Relaxed surfaces of Nb3Pd2S4Se2 (R3m)

Miller indices refer to the conventional cell with roughly a = 3.4 Å, c = 57.0 Å. A slab's termination, or an adsorbate's site, needn't be the most stable one. Unless it was free, the lattice is the bulk crystal's, which may come from another functional.

A (0001) slab (Nb3Pd2S4Se2), relaxed in r2SCAN:
11
Lattice="3.4511 0 0 -1.7255 2.9887 0 0 0 30.7184" pbc="T T F"
Se 0 0 7.39
Nb 1.726 0.996 9.093
S 0 0 10.542
Pd 1.726 0.996 12.071
S 0 1.992 13.832
Nb 1.726 0.996 15.359
S 0 1.992 16.887
Pd 1.726 0.996 18.647
S 0 0 20.176
Nb 1.726 0.996 21.626
Se 0 0 23.328
